Relaxed structures from a DFT study of Re on Mo's site beside an adatom of H in free-standing monolayer 2H-MoTe2

They can include metastable forms and reference structures, such as a clean host or a free molecule. Learned potentials proposed many of the starting structures, and made any amorphous part.

A slab (HMo35ReTe72, net moment 2 μB), relaxed in HSE06:
109
Lattice="21.0747 0 0 -10.5374 18.2512 0 0 0 20" pbc="T T F"
Te -1.755 5.155 8.111
Te -8.718 17.202 8.126
Te 3.519 2.024 8.171
Te 7.038 2.034 8.165
Te 10.549 2.033 8.191
Te 14.071 2.015 8.23
Te 1.745 5.066 8.177
Te 5.27 5.069 8.179
Te 8.791 5.073 8.178
Te 12.311 5.059 8.203
Te 15.826 5.053 8.219
Te -3.519 8.125 8.187
Te 0.007 8.129 8.178
Te 3.521 8.113 8.171
Te 7.034 8.114 8.175
Te 10.541 8.11 8.185
Te 14.051 8.106 8.184
Te 12.293 11.15 8.18
Te -5.269 11.155 8.174
Te -1.758 11.16 8.167
Te 1.754 11.154 8.166
Te 5.28 11.159 8.194
Te 8.783 11.168 8.204
Te -7.021 14.186 8.189
Te -3.509 14.193 8.164
Te -0.003 14.195 8.179
Te 3.501 14.18 8.203
Te 7.025 14.222 8.229
Te 10.535 14.206 8.208
Te -5.252 17.236 8.176
Te -1.757 17.237 8.168
Te 1.741 17.237 8.205
Te 5.213 17.202 8.235
Te -0.03 1.982 8.29
Te 17.604 1.976 8.341
Te 8.785 17.301 8.369
Mo 7.037 0.009 9.956
Mo 10.51 -0.001 9.974
Mo 1.797 3.049 9.971
Mo 5.283 3.027 9.957
Mo 8.782 3.046 9.966
Mo 12.299 3.03 9.995
Mo 15.791 3.054 10.031
Mo -1.73 3.281 10
Mo -3.48 6.108 9.984
Mo -0.012 6.105 9.965
Mo 3.503 6.087 9.958
Mo 7.032 6.087 9.962
Mo 10.542 6.082 9.973
Mo 14.062 6.095 9.985
Mo -5.276 9.138 9.969
Mo -1.756 9.147 9.961
Mo 1.768 9.138 9.957
Mo 5.277 9.119 9.966
Mo 8.783 9.123 9.972
Mo 12.297 9.126 9.972
Mo 3.496 12.144 9.973
Mo -3.51 12.174 9.959
Mo -0.003 12.163 9.961
Mo 7.023 12.181 9.994
Mo 10.561 12.167 9.983
Mo 14.051 12.156 9.968
Mo -8.755 15.234 9.981
Mo -5.251 15.203 9.96
Mo -1.765 15.209 9.96
Mo 1.735 15.197 9.983
Mo 5.224 15.179 10.026
Mo 8.802 15.182 10.028
Re -10.309 18.143 9.998
Mo -7.023 18.229 9.963
Mo 3.469 18.23 10.026
Mo 6.857 18.144 10.147
Te 0.003 1.999 11.693
Te 1.755 5.075 11.749
Te 5.267 5.066 11.737
Te 0.011 8.137 11.743
Te 3.515 8.108 11.747
Te -7 14.183 11.75
Te -5.244 17.236 11.741
Te 8.928 17.257 11.732
Te 3.533 2.025 11.753
Te 7.03 2.03 11.752
Te 10.522 2.03 11.764
Te 14.037 2.03 11.807
Te 17.635 2.123 11.766
Te 8.78 5.072 11.754
Te 12.298 5.075 11.765
Te 15.821 5.103 11.781
Te -3.512 8.144 11.755
Te 7.028 8.106 11.757
Te 10.54 8.11 11.758
Te 14.052 8.122 11.765
Te 1.741 11.14 11.759
Te 5.265 11.138 11.76
Te 12.307 11.144 11.767
Te -5.262 11.16 11.755
Te -1.759 11.162 11.752
Te 8.791 11.15 11.762
Te 3.455 14.13 11.783
Te -3.509 14.192 11.753
Te -0.026 14.182 11.756
Te 7.023 14.186 11.804
Te 10.577 14.178 11.788
Te -8.674 17.203 11.833
Te -1.776 17.232 11.756
Te 1.675 17.221 11.782
Te -1.733 5.192 11.851
Te 5.018 17.088 11.889
H 6.759 18.081 11.858

A slab (HMo35ReTe72), relaxed in HSE06:
109
Lattice="21.0747 0 0 -10.5374 18.2512 0 0 0 20" pbc="T T F"
Te -8.679 17.187 8.103
Te 3.512 1.995 8.211
Te 7.029 2.027 8.182
Te 10.533 2.032 8.216
Te 1.749 5.039 8.188
Te -1.77 5.097 8.184
Te 5.262 5.06 8.202
Te 8.777 5.076 8.203
Te 12.285 5.072 8.213
Te -3.517 8.116 8.197
Te 0.005 8.096 8.209
Te 3.521 8.104 8.195
Te 7.028 8.119 8.191
Te 10.532 8.121 8.206
Te 14.04 8.117 8.21
Te -5.261 11.147 8.196
Te -1.746 11.146 8.192
Te 1.767 11.145 8.184
Te 5.287 11.166 8.21
Te 8.787 11.185 8.231
Te 12.293 11.162 8.191
Te -7.011 14.184 8.224
Te -3.493 14.179 8.178
Te 0.012 14.186 8.2
Te 3.529 14.198 8.235
Te 7.049 14.244 8.227
Te 10.542 14.23 8.221
Te -5.227 17.219 8.19
Te -1.748 17.227 8.192
Te 1.737 17.233 8.205
Te -0.063 1.978 8.334
Te 14.029 2.02 8.258
Te 17.512 2.034 8.29
Te 15.796 5.069 8.257
Te 5.242 17.246 8.282
Te 8.822 17.376 8.446
Mo 7.045 0.004 9.977
Mo 1.771 3.043 9.996
Mo 5.282 3.018 9.98
Mo 8.763 3.043 9.987
Mo 12.272 3.056 10.017
Mo 19.208 3.156 10.036
Mo -3.487 6.12 10.008
Mo 0.001 6.055 9.99
Mo 3.494 6.073 9.98
Mo 7.018 6.095 9.983
Mo 10.532 6.09 9.994
Mo 14.02 6.104 10.007
Mo -5.264 9.128 9.99
Mo -1.763 9.126 9.983
Mo 1.769 9.127 9.978
Mo 5.281 9.125 9.985
Mo 8.774 9.13 9.991
Mo 12.285 9.148 9.991
Mo 3.507 12.144 9.991
Mo 14.054 12.14 9.988
Mo -3.5 12.167 9.979
Mo 0.014 12.152 9.98
Mo 7.021 12.21 10.009
Mo 10.577 12.192 10.001
Mo -5.219 15.196 9.98
Mo -1.755 15.192 9.98
Mo 1.743 15.213 10
Mo 5.282 15.201 10.04
Mo 8.804 15.185 10.042
Mo -8.758 15.258 10.002
Re -10.171 18.149 10.017
Mo -7.002 18.173 9.985
Mo -0.014 18.239 9.993
Mo 3.434 18.227 10.042
Mo 15.765 3.048 10.061
Mo 17.403 0.059 10.17
Te -0.027 1.989 11.702
Te 8.945 17.329 11.692
Te 3.527 1.996 11.761
Te 7.023 2.023 11.779
Te 10.506 2.027 11.78
Te 13.991 2.028 11.824
Te 1.76 5.05 11.787
Te -1.745 5.147 11.835
Te 5.26 5.058 11.758
Te 8.766 5.075 11.771
Te 12.271 5.088 11.799
Te 15.788 5.129 11.793
Te -3.511 8.14 11.79
Te 0.01 8.108 11.755
Te 3.517 8.102 11.764
Te 7.023 8.113 11.78
Te 10.53 8.123 11.777
Te 14.04 8.136 11.781
Te -1.747 11.149 11.768
Te 1.755 11.135 11.779
Te 5.273 11.147 11.778
Te -5.254 11.154 11.774
Te 8.793 11.169 11.769
Te 12.305 11.158 11.794
Te -6.992 14.181 11.755
Te -3.493 14.178 11.78
Te -0.008 14.174 11.772
Te 3.486 14.153 11.784
Te 7.046 14.206 11.837
Te 10.577 14.203 11.811
Te -5.218 17.219 11.769
Te -1.767 17.221 11.772
Te 1.676 17.215 11.816
H 17.288 0.06 11.875
Te 17.546 2.217 11.882
Te 5.061 17.135 11.872
Te -8.636 17.187 11.897

A slab (HMo35ReTe72), relaxed in HSE06:
109
Lattice="21.0747 0 0 -10.5374 18.2512 0 0 0 20" pbc="T T F"
Te 10.563 2.033 8.142
Te 3.592 2.076 8.126
Te 1.774 5.097 8.123
Te 8.805 5.084 8.135
Te 3.512 8.129 8.131
Te 7.041 8.132 8.143
Te 1.736 11.146 8.145
Te 5.252 11.147 8.144
Te -0.018 14.182 8.145
Te 3.488 14.182 8.149
Te -5.238 17.24 8.121
Te -1.742 17.229 8.129
Te 1.742 17.227 8.143
Te 7.066 2.025 8.157
Te 14.066 2.027 8.162
Te 17.582 1.997 8.214
Te -1.736 5.005 8.187
Te 5.286 5.108 8.158
Te 12.315 5.077 8.157
Te 15.829 5.05 8.192
Te -3.515 8.091 8.173
Te -0.008 8.081 8.184
Te 10.554 8.127 8.157
Te 14.056 8.115 8.16
Te -1.776 11.143 8.152
Te -5.288 11.163 8.173
Te 8.788 11.168 8.163
Te 12.287 11.183 8.192
Te -7.072 14.245 8.186
Te -3.544 14.204 8.184
Te 6.991 14.166 8.182
Te 10.52 14.228 8.214
Te 5.226 17.222 8.181
Te 8.692 17.186 8.233
Te 0.085 1.913 8.403
Te -8.838 17.367 8.401
Mo 12.312 3.043 9.941
Mo 5.315 3.069 9.931
Mo 8.821 3.061 9.925
Mo 3.499 6.133 9.934
Mo 7.06 6.11 9.926
Mo 10.55 6.092 9.936
Mo 1.768 9.127 9.936
Mo 5.263 9.126 9.929
Mo 8.791 9.141 9.941
Mo 7 12.132 9.949
Mo -3.52 12.157 9.95
Mo -0.019 12.157 9.937
Mo 3.491 12.157 9.935
Mo -1.75 15.219 9.935
Mo 1.736 15.196 9.935
Mo -3.477 18.216 9.932
Mo -0.003 18.246 9.928
Mo 3.469 18.248 9.949
Mo 3.72 0.12 9.966
Mo 15.81 3.013 9.978
Mo 19.306 3.032 10.022
Mo 1.963 3.163 9.968
Mo 0.018 6.033 9.964
Mo -3.48 6.067 9.969
Mo 14.061 6.092 9.953
Mo -1.769 9.126 9.95
Mo 12.306 9.131 9.954
Mo 15.8 9.123 9.955
Mo -7.024 12.204 9.969
Mo 10.514 12.186 9.978
Mo 5.22 15.182 9.96
Mo 8.707 15.164 10.012
Mo 12.278 15.202 10.022
Mo -5.306 15.251 9.962
Mo 6.949 18.21 10.011
Re 10.263 18.09 10.17
Te 7.074 2.032 11.699
Te 10.549 2.029 11.717
Te 14.031 2.022 11.747
Te 0.145 2.074 11.683
Te 5.296 5.111 11.7
Te 8.797 5.079 11.721
Te 12.299 5.074 11.728
Te 15.813 5.066 11.742
Te -3.512 8.109 11.743
Te 0.004 8.102 11.716
Te 3.519 8.132 11.732
Te 7.032 8.121 11.718
Te 10.543 8.115 11.728
Te 14.053 8.114 11.747
Te 1.737 11.146 11.725
Te 5.236 11.128 11.729
Te 8.766 11.141 11.748
Te -5.272 11.157 11.743
Te -1.764 11.15 11.739
Te 12.294 11.161 11.742
Te -3.52 14.205 11.714
Te -0.017 14.184 11.725
Te 3.462 14.167 11.737
Te -1.736 17.234 11.731
Te 1.717 17.223 11.728
Te -8.665 17.338 11.683
Te 17.542 2.011 11.796
Te 3.633 2.098 11.78
Te -1.737 5.063 11.785
Te 1.805 5.128 11.787
Te 6.934 14.106 11.764
Te -7.022 14.215 11.785
Te 10.512 14.187 11.797
Te 5.146 17.204 11.763
Te -5.194 17.251 11.785
H 10.196 18.037 11.831
Te 8.451 17.048 11.879

A slab (HMo35ReTe72, charge -1, net moment 1 μB), relaxed in HSE06:
109
Lattice="21.0747 0 0 -10.5374 18.2512 0 0 0 20" pbc="T T F"
Te -1.761 5.163 8.113
Te -8.69 17.187 8.094
Te 3.522 2.004 8.185
Te 7.04 2.029 8.172
Te 10.551 2.029 8.208
Te 1.745 5.061 8.186
Te 5.27 5.066 8.191
Te 8.793 5.076 8.195
Te 12.312 5.058 8.225
Te -3.524 8.12 8.204
Te 0.005 8.124 8.19
Te 3.525 8.114 8.182
Te 7.038 8.121 8.193
Te 10.541 8.116 8.207
Te 14.048 8.103 8.208
Te -5.272 11.149 8.19
Te 1.752 11.147 8.174
Te -1.761 11.151 8.176
Te 5.286 11.168 8.213
Te 8.787 11.186 8.234
Te 12.29 11.155 8.2
Te -7.023 14.183 8.214
Te -3.507 14.179 8.169
Te -0.009 14.182 8.187
Te 3.494 14.172 8.216
Te 10.529 14.228 8.229
Te -5.237 17.221 8.177
Te -1.759 17.225 8.173
Te 1.723 17.224 8.208
Te -0.041 1.99 8.316
Te 14.067 2.006 8.256
Te 15.827 5.036 8.254
Te 7.03 14.244 8.257
Te 5.198 17.198 8.274
Te 17.6 1.957 8.396
Te 8.797 17.361 8.46
Mo 7.042 0.001 9.961
Mo 1.795 3.048 9.974
Mo 5.288 3.021 9.963
Mo 8.779 3.043 9.976
Mo 12.296 3.03 10.015
Mo -1.739 3.315 10.016
Mo -3.471 6.11 10.003
Mo -0.017 6.101 9.975
Mo 3.505 6.088 9.966
Mo 7.03 6.089 9.974
Mo 10.542 6.085 9.992
Mo 14.059 6.094 10.008
Mo -5.276 9.137 9.987
Mo -1.758 9.144 9.973
Mo 1.769 9.135 9.966
Mo 5.279 9.123 9.979
Mo 8.785 9.13 9.992
Mo 12.296 9.132 9.993
Mo 3.486 12.136 9.985
Mo 14.054 12.146 9.985
Mo -3.509 12.167 9.97
Mo -0.007 12.152 9.969
Mo 7.02 12.196 10.017
Mo 10.573 12.185 10.007
Mo -5.233 15.196 9.968
Mo -1.77 15.196 9.966
Mo 1.721 15.188 9.992
Mo 5.2 15.163 10.047
Mo -8.754 15.257 9.997
Re -10.184 18.15 10.003
Mo -7.008 18.188 9.966
Mo -0.038 18.236 9.982
Mo 3.421 18.214 10.043
Mo 15.782 3.041 10.068
Mo 8.812 15.188 10.061
Mo 6.806 18.132 10.223
Te -0.002 2.005 11.684
Te 3.534 2.006 11.748
Te 5.263 5.059 11.742
Te 0.013 8.131 11.749
Te -5.23 17.226 11.749
Te 8.966 17.335 11.707
Te 7.028 2.023 11.758
Te 10.515 2.02 11.771
Te 14.021 2.012 11.828
Te 17.652 2.125 11.792
Te 1.756 5.066 11.754
Te 8.777 5.069 11.765
Te 12.296 5.073 11.785
Te 15.825 5.1 11.8
Te -3.511 8.144 11.771
Te 3.515 8.105 11.756
Te 7.027 8.108 11.77
Te 10.539 8.114 11.777
Te 14.052 8.123 11.784
Te 1.735 11.131 11.769
Te 5.262 11.142 11.773
Te -5.258 11.158 11.772
Te -1.76 11.155 11.763
Te 8.793 11.165 11.777
Te 12.308 11.151 11.79
Te 3.436 14.116 11.797
Te -6.996 14.186 11.752
Te -3.506 14.182 11.766
Te -0.035 14.17 11.763
Te 7.018 14.205 11.828
Te 10.583 14.201 11.818
Te -1.783 17.22 11.763
Te 1.644 17.204 11.8
Te -1.729 5.201 11.879
Te 4.964 17.069 11.903
Te -8.641 17.2 11.879
H 6.737 18.051 11.906

A slab (HMo35ReTe72, charge -2), relaxed in HSE06:
109
Lattice="21.0747 0 0 -10.5374 18.2512 0 0 0 20" pbc="T T F"
Te 3.523 2.071 7.506
Te -1.743 5.116 7.539
Te -8.721 17.186 7.518
Te 5.207 17.197 7.54
Te 7.035 2.026 7.559
Te 10.542 2.022 7.591
Te 14.06 2.01 7.605
Te 17.585 2.013 7.64
Te 1.743 5.065 7.581
Te 5.265 5.077 7.603
Te 8.788 5.076 7.583
Te 12.311 5.066 7.598
Te 15.833 5.07 7.618
Te -3.505 8.124 7.603
Te 0.008 8.113 7.623
Te 3.516 8.12 7.589
Te 7.032 8.122 7.591
Te 10.545 8.119 7.608
Te 14.061 8.114 7.601
Te -5.26 11.158 7.617
Te -1.751 11.155 7.6
Te 1.758 11.154 7.594
Te 5.277 11.162 7.609
Te 8.788 11.177 7.609
Te 12.306 11.157 7.602
Te -7.026 14.186 7.634
Te -3.508 14.184 7.588
Te -0.003 14.183 7.597
Te 3.513 14.186 7.612
Te 7.042 14.219 7.617
Te -5.258 17.223 7.583
Te -1.75 17.221 7.57
Te 1.74 17.224 7.592
Te 10.58 14.229 7.666
Te 8.813 17.285 7.739
Te -0.006 1.882 7.791
Mo 7.054 0.005 9.347
Mo 3.48 0.07 9.258
Mo 5.272 3.008 9.35
Mo 8.776 3.045 9.362
Mo 12.296 3.033 9.377
Mo 15.798 3.039 9.389
Mo 1.861 3.068 9.374
Mo -1.788 3.214 9.4
Mo -3.465 6.108 9.392
Mo -0.007 6.065 9.389
Mo 3.486 6.101 9.374
Mo 7.04 6.093 9.372
Mo 10.544 6.075 9.377
Mo 14.06 6.093 9.386
Mo -5.261 9.124 9.393
Mo -1.759 9.142 9.392
Mo 1.778 9.14 9.386
Mo 5.274 9.12 9.382
Mo 8.777 9.136 9.384
Mo 12.311 9.129 9.39
Mo 10.56 12.146 9.396
Mo -3.492 12.174 9.393
Mo 0.004 12.159 9.387
Mo 3.503 12.154 9.389
Mo 7.024 12.181 9.396
Mo 14.055 12.15 9.406
Mo -5.251 15.172 9.385
Mo -1.761 15.205 9.376
Mo 1.741 15.201 9.383
Mo 5.251 15.224 9.396
Mo 8.776 15.19 9.43
Mo -0.016 18.237 9.372
Mo 3.494 18.213 9.384
Mo 6.835 18.188 9.398
Mo -8.709 15.285 9.466
Re -10.29 17.962 9.475
Te 0.011 1.935 11.04
Te 7.025 2.018 11.143
Te 10.528 2.023 11.15
Te 5.262 5.05 11.128
Te -5.317 17.274 11.081
Te 8.76 17.289 11.118
Te 3.525 1.992 11.169
Te 14.048 2.011 11.162
Te 17.576 2.019 11.155
Te -1.742 5.126 11.25
Te 1.762 5.055 11.177
Te 8.782 5.063 11.158
Te 12.302 5.061 11.162
Te 15.828 5.07 11.159
Te -3.505 8.123 11.181
Te 0.015 8.112 11.157
Te 3.52 8.108 11.172
Te 7.029 8.108 11.168
Te 10.54 8.108 11.159
Te 14.058 8.108 11.178
Te -5.249 11.149 11.18
Te 5.27 11.15 11.17
Te 12.3 11.143 11.193
Te -1.746 11.157 11.184
Te 1.757 11.152 11.182
Te 8.783 11.161 11.176
Te -6.976 14.174 11.201
Te -3.498 14.202 11.182
Te -0.009 14.192 11.166
Te 3.499 14.185 11.167
Te 7.014 14.204 11.199
Te 10.559 14.181 11.19
Te -1.775 17.235 11.16
Te 1.726 17.229 11.167
Te 5.191 17.202 11.245
Te -8.785 17.152 11.496
H 10.992 16.428 12.494

A slab (HMo35ReTe72, charge +2), relaxed in rev-vdW-DF2:
109
Lattice="21.2289 0 0 -10.6145 18.3848 0 0 0 20" pbc="T T F"
Te 7.083 2.05 8.147
Te 5.316 5.11 8.145
Te 8.848 5.109 8.148
Te 3.545 8.165 8.15
Te 7.081 8.168 8.145
Te 10.614 8.168 8.147
Te 14.15 8.168 8.15
Te 12.381 11.23 8.149
Te -5.308 17.371 8.149
Te 0.003 2.026 8.198
Te 10.619 2.05 8.159
Te 14.154 2.044 8.19
Te 17.681 2.036 8.235
Te 3.549 2.053 8.153
Te -1.766 5.093 8.176
Te 1.775 5.099 8.157
Te 12.382 5.104 8.16
Te 15.916 5.105 8.17
Te -3.539 8.161 8.161
Te 0.004 8.164 8.152
Te -5.311 11.235 8.151
Te -1.767 11.233 8.151
Te 1.775 11.233 8.151
Te 5.317 11.233 8.159
Te 8.844 11.231 8.159
Te -7.085 14.306 8.159
Te -3.54 14.304 8.152
Te 0.007 14.305 8.16
Te 3.549 14.303 8.177
Te 7.08 14.302 8.18
Te 10.611 14.289 8.162
Te -8.857 17.377 8.189
Te -1.768 17.371 8.155
Te 1.776 17.373 8.177
Te 5.32 17.373 8.241
Te 8.848 17.375 8.268
Re 0.029 0.015 10.009
Mo 3.545 0.015 9.972
Mo 7.07 0.01 9.963
Mo 10.608 0.011 9.975
Mo 14.139 0.01 10.017
Mo -1.751 3.059 10.012
Mo 1.78 3.056 9.982
Mo 5.316 3.071 9.964
Mo 8.846 3.069 9.965
Mo 12.379 3.068 9.986
Mo 15.905 3.087 10.014
Mo 0.011 6.123 9.972
Mo 3.546 6.119 9.963
Mo 7.08 6.129 9.961
Mo 10.612 6.13 9.965
Mo 14.146 6.134 9.974
Mo 17.689 6.119 9.982
Mo -1.765 9.187 9.964
Mo 1.775 9.186 9.961
Mo 5.316 9.185 9.963
Mo 8.846 9.185 9.963
Mo 12.381 9.19 9.962
Mo 15.916 9.19 9.964
Mo 3.543 12.246 9.972
Mo 10.619 12.248 9.971
Mo -3.541 12.258 9.961
Mo 0.004 12.254 9.964
Mo 7.083 12.256 9.982
Mo 14.144 12.258 9.964
Mo -5.313 15.331 9.964
Mo -1.771 15.327 9.965
Mo 1.772 15.325 9.983
Mo 5.317 15.303 10.014
Mo 8.862 15.285 10.008
Mo 12.369 15.323 9.98
Mo 17.685 0.017 10.106
Te 0.034 2.041 11.805
Te 7.082 2.049 11.779
Te 3.567 2.054 11.79
Te 10.6 2.051 11.79
Te 14.124 2.063 11.824
Te -1.749 5.141 11.801
Te 1.786 5.113 11.785
Te 5.318 5.112 11.778
Te 8.844 5.111 11.778
Te 12.371 5.121 11.787
Te 15.901 5.153 11.809
Te -3.538 8.181 11.779
Te 0.008 8.176 11.778
Te 3.544 8.166 11.773
Te 7.08 8.165 11.779
Te 10.614 8.169 11.778
Te 14.147 8.181 11.781
Te -5.308 11.237 11.774
Te -1.77 11.235 11.773
Te 1.767 11.223 11.778
Te 5.31 11.217 11.783
Te 8.852 11.215 11.783
Te 12.39 11.223 11.781
Te -7.07 14.296 11.779
Te -3.54 14.3 11.773
Te -0.01 14.294 11.781
Te 3.516 14.263 11.801
Te 7.084 14.266 11.823
Te 10.641 14.256 11.811
Te 8.971 17.302 11.803
Te -8.813 17.368 11.785
Te -5.298 17.367 11.782
Te -1.781 17.367 11.778
Te 1.726 17.361 11.806
H 17.585 0.055 11.855
Te 17.685 2.209 11.851
Te 5.172 17.279 11.851

A slab (HMo35ReTe72, charge +1, net moment 1 μB), relaxed in rev-vdW-DF2:
109
Lattice="21.2289 0 0 -10.6145 18.3848 0 0 0 20" pbc="T T F"
Te 7.087 2.048 8.142
Te 1.773 5.094 8.15
Te 5.314 5.108 8.148
Te 3.548 8.168 8.148
Te 7.083 8.175 8.145
Te -1.767 11.231 8.148
Te 1.774 11.23 8.143
Te 12.381 11.238 8.147
Te -3.535 14.296 8.143
Te -8.804 17.351 8.127
Te -5.292 17.364 8.148
Te -1.768 17.363 8.15
Te -0.009 2.018 8.227
Te 3.552 2.04 8.156
Te 10.618 2.049 8.165
Te 14.149 2.038 8.203
Te 17.671 2.035 8.244
Te -1.77 5.109 8.161
Te 8.85 5.113 8.152
Te 12.383 5.104 8.165
Te 15.916 5.1 8.188
Te -3.541 8.165 8.157
Te 0.004 8.163 8.152
Te 10.614 8.174 8.153
Te 14.148 8.17 8.157
Te -5.308 11.232 8.15
Te 5.32 11.241 8.159
Te 8.847 11.25 8.172
Te -7.079 14.299 8.169
Te 0.003 14.298 8.156
Te 3.544 14.3 8.183
Te 7.084 14.325 8.179
Te 10.611 14.314 8.169
Te 1.759 17.366 8.17
Te 5.288 17.365 8.232
Te 8.853 17.441 8.337
Mo 7.082 0.009 9.958
Mo 10.599 0.001 9.973
Mo -1.787 3.112 10.011
Mo 1.797 3.066 9.975
Mo 5.323 3.061 9.959
Mo 8.842 3.07 9.965
Mo 12.375 3.071 9.991
Mo 15.897 3.079 10.026
Mo -3.527 6.135 9.983
Mo 0.008 6.119 9.967
Mo 3.54 6.122 9.958
Mo 7.079 6.136 9.959
Mo 10.614 6.133 9.968
Mo 14.139 6.139 9.979
Mo -5.308 9.193 9.965
Mo -1.769 9.19 9.96
Mo 1.776 9.19 9.956
Mo 5.318 9.191 9.961
Mo 8.845 9.192 9.965
Mo 12.38 9.202 9.965
Mo 0.006 12.248 9.959
Mo 3.536 12.236 9.968
Mo 14.148 12.246 9.964
Mo -3.538 12.258 9.958
Mo 7.075 12.278 9.983
Mo 10.635 12.267 9.974
Mo -5.293 15.323 9.961
Mo -1.774 15.317 9.96
Mo 1.757 15.323 9.979
Mo 5.311 15.303 10.015
Mo 8.859 15.285 10.013
Mo -8.847 15.352 9.98
Re -10.421 18.356 10.002
Mo -7.068 18.367 9.967
Mo 3.492 18.375 10.019
Mo 17.573 0.028 10.131
Te 8.976 17.38 11.747
Te 0.026 2.034 11.767
Te 3.568 2.042 11.777
Te 7.082 2.046 11.778
Te 10.594 2.047 11.786
Te 14.117 2.051 11.824
Te 1.783 5.108 11.782
Te 5.314 5.109 11.768
Te 8.841 5.114 11.775
Te 12.37 5.121 11.793
Te -1.748 5.16 11.812
Te 15.906 5.154 11.803
Te -3.537 8.187 11.782
Te 0.009 8.175 11.767
Te 3.545 8.167 11.766
Te 7.079 8.171 11.777
Te 10.613 8.177 11.778
Te 14.147 8.187 11.781
Te -5.303 11.236 11.773
Te -1.768 11.233 11.769
Te 1.764 11.219 11.777
Te 5.31 11.223 11.78
Te 8.853 11.234 11.775
Te 12.39 11.232 11.787
Te -7.061 14.293 11.767
Te -3.535 14.293 11.775
Te -0.015 14.285 11.776
Te 3.505 14.253 11.791
Te 7.085 14.288 11.83
Te 10.643 14.285 11.809
Te -8.761 17.346 11.838
Te -5.283 17.362 11.774
Te -1.784 17.358 11.776
Te 1.701 17.351 11.81
H 17.446 0.048 11.859
Te 17.695 2.218 11.866
Te 5.114 17.254 11.873

A slab (HMo35ReTe72, net moment 2 μB), relaxed in rev-vdW-DF2:
109
Lattice="21.2289 0 0 -10.6145 18.3848 0 0 0 20" pbc="T T F"
Te 3.541 2.036 8.147
Te 7.087 2.047 8.141
Te -1.77 5.176 8.091
Te 3.545 8.168 8.146
Te -1.771 11.24 8.142
Te 1.768 11.234 8.142
Te -3.536 14.296 8.141
Te -8.793 17.331 8.102
Te -1.77 17.362 8.143
Te 10.627 2.047 8.166
Te 14.174 2.029 8.207
Te 1.755 5.098 8.154
Te 5.307 5.103 8.153
Te 8.854 5.108 8.154
Te 12.4 5.095 8.178
Te 15.941 5.089 8.194
Te -3.544 8.178 8.164
Te 0.004 8.182 8.153
Te 7.084 8.171 8.152
Te 10.618 8.168 8.161
Te 14.154 8.163 8.159
Te -5.308 11.235 8.15
Te 5.319 11.239 8.169
Te 8.846 11.248 8.179
Te 12.381 11.231 8.158
Te -7.077 14.291 8.167
Te -0.004 14.297 8.154
Te 3.531 14.286 8.181
Te 7.078 14.325 8.203
Te 10.611 14.309 8.182
Te 5.264 17.336 8.218
Te -5.296 17.363 8.153
Te 1.756 17.363 8.181
Te -0.034 1.999 8.263
Te 17.731 1.996 8.314
Te 8.848 17.427 8.348
Mo 7.086 0.007 9.955
Mo 10.587 0 9.971
Mo 5.317 3.05 9.955
Mo 1.805 3.065 9.969
Mo 8.846 3.067 9.964
Mo 12.388 3.053 9.994
Mo 15.907 3.077 10.03
Mo -1.744 3.287 10.001
Mo -3.5 6.142 9.983
Mo -0.023 6.14 9.963
Mo 3.53 6.127 9.956
Mo 7.081 6.127 9.96
Mo 10.618 6.125 9.971
Mo 14.163 6.136 9.983
Mo -5.315 9.202 9.967
Mo -1.768 9.211 9.959
Mo 1.779 9.2 9.954
Mo 5.313 9.184 9.963
Mo 8.848 9.19 9.971
Mo 12.388 9.19 9.97
Mo 3.524 12.231 9.971
Mo 14.154 12.245 9.967
Mo -3.536 12.26 9.958
Mo -0.004 12.251 9.958
Mo 7.076 12.268 9.993
Mo 10.634 12.256 9.982
Mo -5.293 15.315 9.959
Mo -1.778 15.32 9.958
Mo 1.747 15.308 9.981
Mo 5.271 15.294 10.025
Mo 8.867 15.282 10.027
Mo -8.828 15.351 9.982
Re -10.387 18.287 9.999
Mo -7.083 18.362 9.962
Mo 3.499 18.363 10.026
Mo 6.915 18.296 10.153
Te 0.001 2.018 11.72
Te 3.555 2.039 11.776
Te 7.08 2.044 11.772
Te 10.599 2.044 11.785
Te 14.141 2.044 11.829
Te 17.761 2.156 11.798
Te 1.765 5.108 11.769
Te 5.303 5.101 11.76
Te 8.843 5.107 11.775
Te 12.387 5.111 11.787
Te 15.935 5.141 11.804
Te -3.537 8.199 11.775
Te 0.01 8.19 11.763
Te 3.538 8.163 11.768
Te 7.078 8.163 11.776
Te 10.617 8.168 11.779
Te 14.155 8.179 11.787
Te -5.3 11.24 11.777
Te -1.772 11.241 11.773
Te 1.754 11.219 11.778
Te 5.303 11.218 11.781
Te 8.853 11.23 11.784
Te 12.395 11.225 11.787
Te 3.484 14.235 11.801
Te -7.055 14.288 11.771
Te -3.536 14.295 11.774
Te -0.026 14.284 11.777
Te 7.075 14.289 11.828
Te 10.653 14.28 11.813
Te 1.688 17.346 11.802
Te -5.287 17.363 11.762
Te -1.79 17.357 11.777
Te 8.995 17.377 11.759
Te -1.746 5.217 11.871
Te 5.062 17.217 11.909
Te -8.745 17.332 11.858
H 6.825 18.255 11.875
